Relaxed surfaces of BaCaTi2O6 (I4mm)

Miller indices refer to the conventional cell with roughly a = 5.5 Å, c = 8.0 Å. A slab's termination, or an adsorbate's site, needn't be the most stable one. Unless it was free, the lattice is the bulk crystal's, which may come from another functional.

A (100) slab (5 Ba, 5 Ca, 30 O and 10 Ti atoms), relaxed in r2SCAN:
50
Lattice="5.5157 0 0 0 8.1972 0 0 0 29.6531" pbc="T T F"
O 1.666 1.838 8.388
O 4.035 6.365 8.404
Ba 2.801 4.124 9.075
O 0.107 4.207 9.331
Ca 2.953 0.03 9.438
O 5.421 0.115 9.502
Ti 0.287 1.948 9.465
Ti 5.371 6.099 9.511
O 1.74 6.363 10.417
O 3.893 2.141 10.455
O 1.168 2.191 11.028
O 4.455 5.978 11.072
O 2.845 0.148 12.036
O 2.647 4.212 12.037
Ti 2.869 1.996 12.053
Ca 0.082 4.022 12.091
Ti 2.719 6.032 12.056
Ba 0.058 0.003 12.156
O 4.363 2.289 13.228
O 1.227 6.137 13.262
O 1.572 2.006 13.666
O 3.95 6.329 13.671
O 0 0.131 14.827
Ti 0 1.98 14.827
Ba 2.758 4.089 14.827
O 0 4.231 14.827
Ti 0 6.061 14.827
Ca 2.758 8.099 14.827
O 3.944 2.006 15.987
O 1.566 6.329 15.982
O 1.153 2.289 16.425
O 4.289 6.137 16.392
Ba 5.458 0.003 17.497
O 2.671 0.148 17.617
Ti 2.647 1.996 17.6
Ca 5.434 4.022 17.562
O 2.869 4.212 17.617
Ti 2.797 6.032 17.597
O 4.348 2.191 18.625
O 1.061 5.978 18.581
O 1.623 2.141 19.198
O 3.776 6.363 19.236
Ti 0.145 6.099 20.142
Ca 2.562 0.03 20.215
O 0.094 0.115 20.151
Ti 5.228 1.948 20.188
O 5.409 4.207 20.322
Ba 2.715 4.124 20.578
O 1.48 6.365 21.249
O 3.85 1.838 21.265

A (110) slab (3 Ba, 3 Ca, 18 O and 6 Ti atoms), relaxed in r2SCAN with the first 10 atoms held:
30
Lattice="5.6577 0 0 -0.2804 5.6508 0 0 0 25.5956" pbc="T T F"
Ti 2.764 0.062 11.845
O 1.459 1.304 11.845
O 4.285 1.306 11.8
Ti 5.453 2.887 11.845
O 4.147 4.129 11.845
O 1.316 4.132 11.89
Ba 5.639 0.018 13.795
O 0.003 2.752 13.795
Ca 2.415 3.086 13.795
O 2.629 5.512 13.795
O 1.339 4.11 7.82
O 4.201 1.386 7.898
Ti 2.708 0.055 8.042
O 1.359 1.2 8.043
Ti 5.456 2.944 8.042
O 4.246 4.234 8.043
Ca 5.423 0.223 9.613
Ba 2.678 2.836 9.829
O -0.066 2.718 9.865
O 2.659 5.582 9.865
O 4.18 1.406 15.679
Ti 2.756 0.074 15.804
O 1.383 1.291 15.813
Ti 5.44 2.895 15.804
O 1.313 4.134 15.799
O 4.156 4.206 15.813
Ca 5.4 0.245 17.279
O -0.124 2.569 17.67
Ba 2.643 2.868 17.725
O 2.805 5.648 17.67

A (310) slab (7 Ba, 7 Ca, 42 O and 14 Ti atoms), relaxed in r2SCAN with the first 30 atoms held:
70
Lattice="8.1972 0 0 -4.0986 8.7212 0 0 0 28.9422" pbc="T T F"
O 2.204 4.381 12.24
Ca 3.72 0 12.281
Ba 8.171 0 12.281
O -1.895 4.34 12.321
O 2.204 1.704 13.133
O 6.302 1.785 13.173
Ti -2.139 6.105 13.153
O 0.158 6.105 13.153
Ti 1.96 6.105 13.153
O 4.256 6.105 13.153
Ca -0.378 3.488 14.025
Ba 4.072 3.488 14.025
O -1.895 7.869 13.985
O 2.204 7.829 14.065
O 0.158 0.872 14.897
Ti 1.96 0.872 14.897
O 4.256 0.872 14.897
Ti 6.058 0.872 14.897
O -1.895 5.192 14.877
O 2.204 5.273 14.917
O 6.302 2.636 15.729
O 2.204 2.596 15.809
Ba -0.027 6.977 15.769
Ca 3.72 6.977 15.769
O 0.158 4.361 16.641
Ti 1.96 4.361 16.641
O 4.256 4.361 16.641
Ti 6.058 4.361 16.641
O 2.204 8.681 16.621
O 2.204 0.04 16.661
O 1.481 7.579 8.544
O -1.283 7.602 8.58
Ba 4.171 1.225 8.817
O 0.099 0.278 9.044
Ca 0.067 2.389 9.12
O 4.228 6.643 9.597
O 2.074 3.417 9.663
O 6.344 3.429 9.683
Ti -2.528 7.897 9.699
Ti 2.704 7.869 9.681
Ba 0.012 5.556 10.278
O 6.1 0.797 10.528
O 2.307 0.808 10.565
Ca 3.971 4.905 10.802
Ti 6.082 2.61 11.332
O 2.152 6.893 11.319
O 0.151 2.561 11.398
O 4.23 2.627 11.359
Ti 1.998 2.662 11.37
O -1.871 7.014 11.395
Ca 4.03 1.806 17.361
Ba -0.062 1.621 17.465
O 2.1 6.023 17.459
O -1.79 5.949 17.809
O 5.952 3.257 18.303
O 4.336 7.67 18.267
Ti -2.066 7.892 18.26
O 2.368 3.356 18.361
O 0.059 7.793 18.376
Ti 1.903 7.826 18.669
Ca 0.222 5.398 19.004
O 2.125 0.684 19.369
O 6.252 0.783 19.469
Ba 4.046 5.135 19.666
Ti 1.855 2.477 19.931
O 0.079 3.132 19.919
Ti 6.473 2.609 19.963
O 1.91 6.635 19.952
O 5.656 3.609 21.04
O 2.802 3.223 21.076

A (110) slab (5 Ba, 5 Ca, 30 O and 10 Ti atoms), relaxed in r2SCAN with the first 20 atoms held:
50
Lattice="5.6577 0 0 -0.2804 5.6508 0 0 0 33.396" pbc="T T F"
Ba 5.639 0.018 13.795
O 0.003 2.752 13.795
Ca 2.415 3.086 13.795
O 2.629 5.512 13.795
Ti 2.764 0.062 15.745
O 1.459 1.304 15.745
Ti 5.453 2.887 15.745
O 1.316 4.132 15.7
O 4.147 4.129 15.745
O 4.285 1.306 15.791
Ca 5.384 0.261 17.696
O -0.059 2.686 17.696
Ba 2.669 2.844 17.696
O 2.691 5.577 17.696
Ti 2.764 0.062 19.646
O 1.459 1.304 19.646
O 4.285 1.306 19.601
Ti 5.453 2.887 19.646
O 4.147 4.129 19.646
O 1.316 4.132 19.691
O 1.292 4.154 7.839
O 4.169 1.417 7.91
O 1.328 1.244 8.048
O 4.2 4.262 8.048
Ti 2.674 0.09 8.06
Ti 5.42 2.976 8.06
Ca 5.404 0.242 9.578
Ba 2.639 2.872 9.838
O -0.1 2.761 9.881
O 2.615 5.614 9.881
O 4.401 1.196 11.725
Ti 2.768 0.096 11.883
Ti 5.419 2.881 11.883
O 1.196 4.246 11.86
O 1.603 1.451 11.959
O 4.007 3.977 11.959
Ba 5.635 0.021 21.539
O 0.047 2.806 21.596
Ca 2.417 3.084 21.591
O 2.577 5.464 21.596
O 4.237 1.352 23.41
Ti 2.748 0.101 23.593
O 1.452 1.41 23.564
Ti 5.413 2.901 23.593
O 4.041 4.131 23.564
O 1.163 4.277 23.692
Ca 5.431 0.216 25.007
O 3.115 0.036 25.445
O 5.496 2.538 25.445
Ba 2.623 2.888 25.524
